Relaxed structures from a DFT study of Fe on Ga's site at the Ga core of the 30° Shockley partial in GaAs (F-43m)

They can include metastable forms and reference structures, such as a clean host or a free molecule. Learned potentials proposed many of the starting structures, and made any amorphous part.

The defect in the perfect supercell (As288FeGa287, charge -1, net moment 4 μB), relaxed in r2SCAN:
576
Lattice="20.8284 -19.6372 0 20.8284 19.6372 0 0 0 16.0337" pbc="T T T"
As 20.825 -17.185 0
Ga 23.139 -16.365 0
As 16.198 -13.909 0
As 23.14 -13.911 0
Ga 18.512 -13.091 0
Ga 25.455 -13.091 -0.001
As 11.571 -10.635 0
As 18.513 -10.636 0
As 25.456 -10.637 -0.001
Ga 13.885 -9.816 0
Ga 20.828 -9.818 0
As 13.885 -7.362 0
As 20.827 -7.364 0
As 27.761 -7.363 0.005
Ga 9.255 -6.544 0
Ga 16.199 -6.544 0
Ga 23.142 -6.547 0
As 9.255 -4.089 0
As 16.2 -4.089 0
As 23.145 -4.092 0
Ga 4.623 -3.273 0
Ga 11.57 -3.27 0
Ga 18.515 -3.273 0
As 4.626 -0.818 0
As 11.571 -0.816 0
As 18.515 -0.819 0
As 25.46 -0.821 -0.001
As 32.394 -0.81 0.005
As 39.338 -0.823 -0.001
Ga 6.94 0.002 0
Ga 13.885 0.004 0
Ga 20.831 -0.001 -0.001
As 6.942 2.456 0
As 13.886 2.458 -0.001
As 20.83 2.453 0
As 27.773 2.453 0
As 34.713 2.454 0
Ga 9.257 3.279 0
Ga 16.201 3.276 -0.001
Ga 23.145 3.272 0
Ga 30.086 3.273 0
Ga 37.026 3.272 -0.001
As 9.259 5.731 -0.001
As 16.201 5.728 -0.002
As 23.144 5.726 0
As 30.085 5.729 0
Ga 18.514 6.548 0
Ga 25.458 6.545 0
Ga 32.399 6.547 0
As 25.457 9 0
Ga 13.899 9.846 0.013
Ga 20.825 9.818 0
Ga 27.77 9.82 0
As 20.827 12.272 -0.001
As 27.771 12.275 0
Ga 16.177 13.068 0.012
Ga 23.139 13.09 0
As 23.139 15.545 -0.001
Ga 20.821 19.634 0
Ga 19.667 -16.366 2.004
As 19.669 -13.91 2.004
As 26.614 -13.908 2.003
Ga 15.041 -13.091 2.004
Ga 21.983 -13.092 2.004
As 15.042 -10.635 2.004
As 21.984 -10.637 2.004
As 28.932 -10.633 2.001
Ga 10.414 -9.817 2.004
Ga 17.356 -9.817 2.004
Ga 24.3 -9.819 2.004
As 10.414 -7.362 2.004
As 17.356 -7.362 2.004
As 24.295 -7.364 2.006
As 31.248 -7.36 1.99
Ga 33.578 -6.562 1.976
Ga 12.727 -6.543 2.004
Ga 19.672 -6.545 2.004
Ga 26.611 -6.548 2.005
As 5.783 -4.09 2.004
As 12.728 -4.089 2.004
As 19.673 -4.091 2.004
As 26.618 -4.093 2.004
As 33.553 -4.1 1.99
Ga 8.097 -3.271 2.004
Ga 15.042 -3.27 2.004
Ga 21.989 -3.274 2.004
Ga 28.938 -3.281 1.995
Ga 35.865 -3.284 1.995
As 1.154 -0.819 2.004
As 8.098 -0.817 2.004
As 15.043 -0.816 2.004
As 21.988 -0.82 2.004
As 28.93 -0.822 2.004
As 35.868 -0.825 2.001
Ga 3.467 0 2.004
Ga 10.413 0.004 2.004
Ga 17.358 0.001 2.004
Ga 24.304 -0.003 2.003
Ga 31.243 0.003 2.006
Ga 38.179 -0.005 2.002
As 3.47 2.455 2.004
As 10.414 2.457 2.004
As 17.358 2.454 2.004
As 24.302 2.452 2.004
As 31.241 2.458 2.006
As 38.183 2.452 2.003
Ga 5.784 3.275 2.004
Ga 12.729 3.279 2.003
Ga 19.673 3.273 2.004
Ga 26.617 3.27 2.004
Ga 33.557 3.272 2.004
As 12.73 5.731 2.002
As 19.673 5.726 2.003
As 26.615 5.726 2.004
As 33.556 5.728 2.004
Ga 15.048 6.543 2.008
Ga 21.986 6.545 2.004
Ga 28.929 6.546 2.004
Ga 8.101 6.551 2.002
As 15.049 8.989 2.007
As 21.987 8.999 2.004
As 28.928 9.002 2.004
Ga 10.422 9.826 1.994
Ga 17.358 9.817 2.007
Ga 24.299 9.818 2.004
As 17.368 12.27 2.007
As 24.3 12.273 2.004
Ga 19.674 13.087 2.008
Ga 26.612 13.092 2.004
As 19.668 15.543 2.002
Ga 21.979 16.362 2.004
As 20.826 -17.184 4.008
Ga 23.14 -16.364 4.008
As 16.198 -13.91 4.008
As 23.142 -13.91 4.008
Ga 18.512 -13.091 4.008
Ga 25.457 -13.09 4.008
As 11.571 -10.635 4.008
As 18.513 -10.636 4.008
As 25.459 -10.636 4.008
Ga 13.885 -9.816 4.008
Ga 20.828 -9.818 4.008
Ga 27.776 -9.818 4.006
As 13.885 -7.362 4.008
As 20.827 -7.364 4.01
As 27.776 -7.364 4.006
Ga 30.098 -6.552 3.997
Ga 9.256 -6.544 4.008
Ga 16.199 -6.543 4.008
Ga 23.142 -6.547 4.01
As 9.256 -4.089 4.008
As 16.2 -4.089 4.008
As 23.145 -4.092 4.008
As 30.09 -4.095 4.005
As 37.025 -4.095 4.005
Ga 4.625 -3.272 4.008
Ga 11.57 -3.27 4.008
Ga 18.516 -3.273 4.008
Ga 25.463 -3.276 4.007
Ga 32.409 -3.284 3.997
As 4.627 -0.818 4.008
As 11.571 -0.816 4.008
As 18.516 -0.819 4.008
As 25.459 -0.82 4.008
As 32.4 -0.824 4.006
As 39.339 -0.821 4.007
Ga 6.94 0.002 4.008
Ga 13.885 0.003 4.008
Ga 20.831 -0.001 4.008
Ga 27.776 -0.005 4.007
Ga 34.714 -0.006 4.006
As 6.942 2.456 4.008
As 13.886 2.456 4.008
As 20.831 2.453 4.008
As 27.773 2.452 4.009
As 34.713 2.452 4.008
Ga 9.257 3.277 4.008
Ga 16.203 3.271 4.01
Ga 23.145 3.271 4.008
Ga 30.086 3.274 4.01
Ga 37.026 3.271 4.008
As 9.258 5.73 4.007
As 16.204 5.722 4.011
As 23.145 5.726 4.008
As 30.085 5.729 4.01
Ga 18.517 6.544 4.009
Ga 25.458 6.545 4.008
Ga 32.399 6.546 4.008
Ga 11.574 6.551 4.006
As 11.574 9.003 4.005
As 18.519 8.997 4.01
As 25.458 9 4.008
Ga 13.892 9.818 4.005
Ga 20.83 9.816 4.01
Ga 27.771 9.82 4.008
As 13.886 12.272 4.005
As 20.834 12.271 4.011
As 27.772 12.275 4.008
Ga 16.201 13.085 4.005
Ga 23.145 13.09 4.01
As 23.141 15.546 4.008
Ga 18.509 16.359 4.007
Ga 20.823 19.635 4.008
Ga 19.668 -16.366 6.012
As 19.669 -13.91 6.012
As 26.614 -13.909 6.012
Ga 15.041 -13.091 6.012
Ga 21.984 -13.091 6.012
As 15.042 -10.636 6.012
As 21.986 -10.637 6.012
As 28.931 -10.635 6.012
Ga 10.413 -9.817 6.013
Ga 17.356 -9.817 6.012
Ga 24.302 -9.819 6.012
As 10.414 -7.362 6.013
As 17.355 -7.362 6.013
As 24.303 -7.364 6.012
As 31.245 -7.364 6.012
Ga 33.564 -6.552 6.011
Ga 12.727 -6.543 6.012
Ga 19.669 -6.545 6.012
Ga 26.622 -6.549 6.012
As 5.784 -4.09 6.013
As 12.728 -4.089 6.013
As 19.672 -4.091 6.013
As 26.619 -4.093 6.012
As 33.557 -4.095 6.012
Ga 8.098 -3.271 6.013
Ga 15.042 -3.27 6.013
Ga 21.988 -3.274 6.012
Ga 28.938 -3.28 6.012
Ga 35.871 -3.281 6.012
As 1.154 -0.819 6.013
As 8.099 -0.817 6.013
As 15.043 -0.817 6.013
As 21.987 -0.819 6.012
As 28.931 -0.823 6.012
As 35.869 -0.823 6.013
Ga 3.468 0 6.013
Ga 10.413 0.004 6.013
Ga 17.359 -0.002 6.013
Ga 24.303 -0.002 6.012
Ga 31.247 -0.007 6.012
Ga 38.182 -0.004 6.012
As 3.47 2.455 6.013
As 10.414 2.457 6.013
As 17.36 2.45 6.013
As 24.301 2.453 6.012
As 31.243 2.451 6.012
As 38.183 2.453 6.012
Ga 5.784 3.275 6.012
Ga 12.729 3.277 6.013
Ga 19.674 3.271 6.013
Ga 26.616 3.271 6.012
Ga 33.557 3.27 6.012
As 12.729 5.73 6.013
As 19.675 5.724 6.013
As 26.615 5.726 6.013
As 33.556 5.727 6.012
Ga 8.102 6.549 6.012
Ga 15.045 6.547 6.012
Ga 21.988 6.544 6.013
Ga 28.928 6.548 6.013
As 15.045 8.999 6.012
As 21.99 8.998 6.013
As 28.928 9.003 6.013
Ga 10.422 9.82 6.012
Ga 17.358 9.817 6.012
Ga 24.302 9.818 6.013
As 17.358 12.271 6.012
As 24.305 12.272 6.013
Ga 19.67 13.088 6.012
Ga 26.615 13.092 6.013
As 19.669 15.544 6.013
Ga 21.981 16.362 6.013
As 20.826 -17.184 8.017
Ga 23.14 -16.365 8.017
As 16.198 -13.91 8.017
As 23.141 -13.91 8.017
Ga 18.512 -13.091 8.016
Ga 25.457 -13.091 8.017
As 11.571 -10.635 8.017
As 18.513 -10.636 8.016
As 25.458 -10.637 8.017
Ga 13.884 -9.816 8.017
Ga 20.828 -9.819 8.016
Ga 27.776 -9.818 8.019
As 13.884 -7.362 8.017
As 20.826 -7.364 8.015
As 27.776 -7.364 8.018
Ga 30.098 -6.552 8.026
Ga 9.256 -6.544 8.017
Ga 16.198 -6.543 8.017
Ga 23.142 -6.547 8.014
As 9.256 -4.089 8.017
As 16.2 -4.089 8.017
As 23.145 -4.092 8.016
As 30.09 -4.095 8.019
As 37.025 -4.096 8.02
Ga 4.625 -3.272 8.017
Ga 11.57 -3.27 8.017
Ga 18.515 -3.273 8.017
Ga 25.462 -3.276 8.016
Ga 32.409 -3.284 8.026
As 4.627 -0.818 8.017
As 11.571 -0.816 8.017
As 18.515 -0.819 8.018
As 25.459 -0.82 8.016
As 32.4 -0.824 8.018
As 39.339 -0.821 8.018
Ga 6.94 0.002 8.017
Ga 13.885 0.004 8.017
Ga 20.831 -0.001 8.017
Ga 27.776 -0.005 8.016
Ga 34.713 -0.006 8.019
As 6.942 2.456 8.017
As 13.886 2.457 8.018
As 20.831 2.453 8.018
As 27.773 2.452 8.016
As 34.713 2.452 8.017
Ga 9.257 3.278 8.017
Ga 16.202 3.271 8.015
Ga 23.145 3.271 8.017
Ga 30.086 3.274 8.014
Ga 37.026 3.271 8.017
As 9.258 5.73 8.018
As 16.204 5.722 8.014
As 23.145 5.726 8.018
As 30.085 5.729 8.016
Ga 18.517 6.545 8.016
Ga 25.458 6.545 8.017
Ga 32.399 6.547 8.016
Ga 11.574 6.552 8.018
As 11.574 9.004 8.02
As 18.518 8.997 8.015
As 25.458 9 8.018
Ga 13.892 9.819 8.019
Ga 20.83 9.817 8.016
Ga 27.771 9.82 8.017
As 13.885 12.273 8.018
As 20.834 12.271 8.014
As 27.771 12.275 8.018
Ga 16.2 13.084 8.019
Ga 23.144 13.09 8.015
As 23.14 15.546 8.018
Ga 18.508 16.359 8.018
Ga 20.823 19.635 8.017
Ga 19.667 -16.366 10.021
As 19.669 -13.91 10.021
As 26.614 -13.908 10.021
Ga 15.041 -13.09 10.021
Ga 21.983 -13.092 10.021
As 15.042 -10.635 10.021
As 21.984 -10.637 10.02
As 28.932 -10.634 10.023
Ga 10.414 -9.817 10.021
Ga 17.356 -9.817 10.021
Ga 24.299 -9.819 10.021
As 10.414 -7.362 10.021
As 17.356 -7.362 10.021
As 24.295 -7.365 10.018
As 31.248 -7.358 10.033
Ga 33.58 -6.563 10.049
Ga 12.727 -6.543 10.021
Ga 19.671 -6.546 10.021
Ga 26.61 -6.548 10.018
As 5.783 -4.09 10.022
As 12.727 -4.088 10.021
As 19.672 -4.091 10.021
As 26.617 -4.093 10.02
As 33.552 -4.1 10.033
Ga 8.097 -3.271 10.021
Ga 15.042 -3.27 10.021
Ga 21.988 -3.274 10.021
Ga 28.938 -3.28 10.028
Ga 35.864 -3.284 10.03
As 1.154 -0.82 10.021
As 8.098 -0.817 10.021
As 15.043 -0.816 10.021
As 21.988 -0.82 10.021
As 28.93 -0.822 10.02
As 35.868 -0.824 10.023
Ga 3.467 0 10.021
Ga 10.413 0.004 10.021
Ga 17.358 0.001 10.021
Ga 24.304 -0.003 10.021
Ga 31.243 0.004 10.018
Ga 38.179 -0.005 10.023
As 3.47 2.455 10.021
As 10.414 2.457 10.021
As 17.358 2.454 10.022
As 24.302 2.452 10.021
As 31.241 2.459 10.018
As 38.183 2.452 10.021
Ga 5.784 3.275 10.021
Ga 12.728 3.279 10.022
Ga 19.673 3.273 10.021
Ga 26.617 3.271 10.021
Ga 33.556 3.273 10.021
As 12.729 5.731 10.024
As 19.673 5.726 10.022
As 26.615 5.726 10.021
As 33.556 5.729 10.02
Ga 15.047 6.543 10.017
Ga 21.986 6.545 10.021
Ga 28.929 6.547 10.021
Ga 8.101 6.551 10.023
As 15.049 8.989 10.017
As 21.986 8.999 10.022
As 28.928 9.002 10.021
Ga 10.421 9.827 10.03
Ga 17.358 9.817 10.018
Ga 24.299 9.818 10.021
As 17.368 12.27 10.018
As 24.299 12.273 10.022
Ga 19.674 13.087 10.018
Ga 26.612 13.092 10.021
As 19.667 15.543 10.024
Ga 21.979 16.362 10.022
As 20.825 -17.185 12.025
Ga 23.139 -16.365 12.025
As 16.198 -13.909 12.025
As 23.14 -13.911 12.025
Ga 18.512 -13.091 12.025
Ga 25.455 -13.091 12.025
As 11.571 -10.635 12.025
As 18.513 -10.636 12.025
As 25.455 -10.637 12.025
Ga 13.885 -9.816 12.025
Ga 20.827 -9.819 12.025
Ga 27.771 -9.815 12.028
As 13.885 -7.361 12.025
As 20.826 -7.364 12.025
As 27.761 -7.362 12.019
Ga 9.255 -6.543 12.025
Ga 16.199 -6.544 12.025
Ga 23.142 -6.547 12.025
As 9.255 -4.089 12.025
As 16.2 -4.089 12.025
As 23.144 -4.092 12.025
As 30.094 -4.098 12.025
As 37.018 -4.105 12.032
Ga 4.623 -3.273 12.026
Ga 11.57 -3.269 12.025
Ga 18.515 -3.273 12.025
Ga 25.462 -3.277 12.026
As 4.626 -0.818 12.025
As 11.571 -0.815 12.025
As 18.515 -0.818 12.025
As 25.46 -0.821 12.025
As 32.394 -0.81 12.019
As 39.338 -0.823 12.026
Ga 6.94 0.002 12.025
Ga 13.885 0.005 12.026
Ga 20.831 -0.001 12.025
Ga 27.777 -0.004 12.026
Ga 34.709 -0.003 12.028
As 6.942 2.456 12.025
As 13.886 2.458 12.026
As 20.83 2.453 12.025
As 27.773 2.453 12.025
As 34.713 2.455 12.025
Ga 9.257 3.279 12.025
Ga 16.201 3.276 12.026
Ga 23.145 3.272 12.025
Ga 30.086 3.274 12.025
Ga 37.026 3.272 12.025
As 9.259 5.732 12.026
As 16.201 5.728 12.026
As 23.144 5.726 12.025
As 30.085 5.73 12.025
Ga 18.514 6.548 12.025
Ga 25.458 6.545 12.025
Ga 32.399 6.547 12.025
Ga 11.573 6.564 12.027
As 11.58 9.012 12.032
As 18.513 9.001 12.027
As 25.457 9 12.026
Ga 13.899 9.848 12.012
Ga 20.825 9.818 12.025
Ga 27.77 9.82 12.025
As 20.827 12.272 12.027
As 27.77 12.275 12.026
Ga 16.175 13.067 12.012
Ga 23.138 13.09 12.026
As 23.139 15.545 12.026
Ga 18.496 16.355 12.027
Ga 20.821 19.634 12.025
Ga 30.084 -6.562 12.053
Ga 32.414 -3.267 12.053
As 13.876 12.279 12.06
Ga 19.668 -16.364 14.029
As 19.669 -13.909 14.029
As 26.612 -13.911 14.029
Ga 15.041 -13.09 14.029
Ga 21.984 -13.091 14.029
As 15.042 -10.635 14.029
As 21.984 -10.637 14.029
As 28.929 -10.638 14.029
Ga 10.413 -9.817 14.029
Ga 17.356 -9.817 14.029
Ga 24.299 -9.819 14.029
Ga 31.237 -9.784 14.029
As 10.413 -7.362 14.03
As 17.356 -7.362 14.029
As 24.296 -7.364 14.029
As 31.267 -7.346 14.029
Ga 26.614 -6.55 14.029
Ga 12.727 -6.543 14.029
Ga 19.671 -6.546 14.029
Fe 33.554 -6.545 14.032
As 5.783 -4.09 14.03
As 12.727 -4.088 14.029
As 19.672 -4.091 14.029
As 26.618 -4.094 14.029
As 33.546 -4.122 14.029
Ga 8.097 -3.271 14.03
Ga 15.042 -3.27 14.029
Ga 21.988 -3.275 14.029
Ga 28.94 -3.282 14.028
Ga 35.835 -3.281 14.029
As 1.153 -0.821 14.029
As 8.098 -0.816 14.029
As 15.043 -0.816 14.03
As 21.988 -0.82 14.029
As 28.931 -0.822 14.029
As 35.871 -0.82 14.029
Ga 3.466 -0.001 14.03
Ga 10.413 0.005 14.03
Ga 17.358 0.001 14.029
Ga 24.304 -0.003 14.029
Ga 31.246 0.001 14.029
Ga 38.179 -0.002 14.029
As 3.468 2.453 14.029
As 10.414 2.458 14.029
As 17.358 2.454 14.03
As 24.302 2.453 14.029
As 31.241 2.458 14.029
As 38.184 2.455 14.029
Ga 5.782 3.274 14.029
Ga 12.729 3.282 14.03
Ga 19.673 3.274 14.029
Ga 26.617 3.271 14.029
Ga 33.556 3.273 14.029
As 12.729 5.734 14.029
As 19.672 5.727 14.03
As 26.615 5.727 14.029
As 33.556 5.729 14.029
Ga 21.986 6.546 14.029
Ga 28.928 6.547 14.029
Ga 8.098 6.55 14.029
Ga 15.043 6.559 14.029
As 15.037 9.005 14.029
As 21.985 9 14.03
As 28.928 9.002 14.03
Ga 17.348 9.824 14.029
Ga 24.298 9.818 14.03
As 17.348 12.275 14.029
As 24.299 12.273 14.03
Ga 19.657 13.086 14.029
Ga 26.612 13.092 14.03
As 19.664 15.542 14.029
Ga 21.975 16.36 14.03
Ga 27.772 -9.815 16.03
Ga 30.084 -6.562 16.003
As 30.094 -4.098 16.032
As 37.019 -4.105 16.026
Ga 25.463 -3.277 16.032
Ga 32.413 -3.267 16.003
Ga 27.777 -0.004 16.032
Ga 34.71 -0.003 16.03
Ga 11.573 6.563 16.032
As 11.58 9.012 16.026
As 18.513 9.001 16.032
As 13.878 12.277 16.001
Ga 18.497 16.355 16.032
